Relaxed structures from a DFT study of gaseous W(NtBu)2(NMe2)2; name: bis(tert-butylimido)bis(dimethylamido)tungsten (BTBMW)

They can include metastable forms and fragments. An ion may have rearranged or come apart. Learned potentials proposed many of the starting structures.

The neutral form of W(NtBu)2(NMe2)2 (12 C, 30 H, 4 N and 1 W atoms, singlet), relaxed in ωB97X-D3(BJ):
47
pbc="F F F"
W -0.169 -0.763 -0.163
C 1.305 1.794 2.197
C 2.001 0.5 1.756
C 2.407 -0.326 2.986
C 3.236 0.826 0.902
N 1.094 -0.289 0.961
H 0.393 1.56 2.767
H 1.016 2.388 1.317
H 1.969 2.405 2.83
H 2.885 -1.268 2.673
H 3.116 0.231 3.619
H 1.52 -0.574 3.589
H 2.939 1.399 0.011
H 3.724 -0.102 0.566
H 3.967 1.418 1.476
C -0.327 2.706 -1.707
C -1.529 1.878 -1.229
C -2.158 2.518 0.016
C -2.572 1.766 -2.351
N -1.079 0.55 -0.892
H 0.429 2.773 -0.911
H 0.14 2.227 -2.582
H -0.636 3.726 -1.987
H -3.003 1.908 0.372
H -1.417 2.583 0.827
H -2.528 3.533 -0.206
H -2.129 1.289 -3.239
H -2.949 2.76 -2.641
H -3.425 1.152 -2.02
C 1.932 -2.492 -1.473
N 0.698 -1.744 -1.63
C 0.206 -1.764 -2.996
H 2.724 -2.094 -2.136
H 2.291 -2.43 -0.436
H 1.789 -3.56 -1.726
H 0.96 -1.352 -3.695
H -0.709 -1.164 -3.085
H -0.024 -2.796 -3.324
C -1.092 -2.652 2.013
N -1.444 -1.882 0.833
C -2.851 -1.991 0.495
H -0.029 -2.52 2.256
H -1.28 -3.732 1.858
H -1.689 -2.331 2.889
H -3.087 -1.37 -0.379
H -3.488 -1.657 1.338
H -3.128 -3.037 0.262

The cation of W(NtBu)2(NMe2)2 (12 C, 30 H, 4 N and 1 W atoms, charge +1, doublet), relaxed in ωB97X-D3(BJ):
47
pbc="F F F"
W -0.46 -0.315 -0.589
C -0.227 -3.001 2.403
C -0.089 -1.475 2.33
C -1.076 -0.794 3.288
C 1.349 -1.045 2.638
N -0.422 -1.061 0.979
H -1.253 -3.312 2.15
H 0.001 -3.358 3.418
H 0.47 -3.486 1.702
H -0.988 0.302 3.22
H -0.864 -1.091 4.326
H -2.111 -1.087 3.055
H 1.635 -1.368 3.651
H 1.447 0.049 2.584
H 2.05 -1.498 1.92
C 1.775 2.971 -1.744
C 1.66 2.046 -0.525
C 2.99 1.314 -0.275
C 1.229 2.831 0.721
N 0.67 1.036 -0.811
H 2.072 2.4 -2.638
H 2.532 3.749 -1.563
H 0.814 3.467 -1.948
H 2.906 0.639 0.589
H 3.28 0.724 -1.158
H 3.784 2.048 -0.072
H 1.134 2.159 1.587
H 1.97 3.608 0.963
H 0.259 3.323 0.551
C -0.396 -3.086 -1.787
N -0.229 -1.644 -1.974
C 0.323 -1.311 -3.289
H -1.083 -3.488 -2.55
H 0.575 -3.6 -1.892
H -0.805 -3.3 -0.792
H 1.293 -1.814 -3.437
H 0.475 -0.227 -3.384
H -0.365 -1.646 -4.084
C -3.101 1.062 0.371
N -2.218 0.725 -0.725
C -2.656 1.175 -2.032
H -2.71 0.669 1.314
H -3.197 2.16 0.433
H -4.107 0.649 0.175
H -1.938 0.882 -2.809
H -3.646 0.744 -2.263
H -2.752 2.274 -2.026

The anion of W(NtBu)2(NMe2)2 (12 C, 30 H, 4 N and 1 W atoms, charge -1, doublet), relaxed in ωB97X-D3(BJ):
47
pbc="F F F"
W -0.005 -0.129 0.559
C -3.364 -1.425 -1.356
C -2.543 -0.122 -1.385
C -1.93 0.067 -2.785
C -3.465 1.07 -1.066
N -1.513 -0.195 -0.401
H -4.179 -1.413 -2.103
H -2.704 -2.283 -1.563
H -3.799 -1.57 -0.355
H -1.329 0.99 -2.805
H -2.705 0.127 -3.57
H -1.256 -0.775 -3.011
H -3.89 0.953 -0.056
H -4.291 1.157 -1.794
H -2.881 2.005 -1.08
C 3.443 -0.518 -1.433
C 2.537 0.705 -1.196
C 3.369 1.847 -0.582
C 1.944 1.168 -2.539
N 1.493 0.346 -0.292
H 3.855 -0.869 -0.473
H 4.28 -0.284 -2.116
H 2.852 -1.34 -1.867
H 2.719 2.716 -0.39
H 3.791 1.523 0.383
H 4.194 2.157 -1.248
H 2.73 1.454 -3.261
H 1.336 0.359 -2.975
H 1.28 2.032 -2.373
C -0.713 -2.171 2.745
N 0.209 -1.83 1.69
C 0.747 -3.014 1.066
H -1.119 -1.258 3.204
H -0.226 -2.776 3.544
H -1.577 -2.772 2.374
H 1.272 -3.663 1.803
H -0.038 -3.645 0.585
H 1.472 -2.738 0.285
C -0.752 2.259 2.26
N -0.208 0.924 2.312
C 0.725 0.783 3.402
H -1.268 2.529 3.209
H -1.486 2.341 1.443
H 0.029 3.039 2.088
H 1.134 -0.237 3.422
H 1.586 1.487 3.315
H 0.247 0.987 4.388
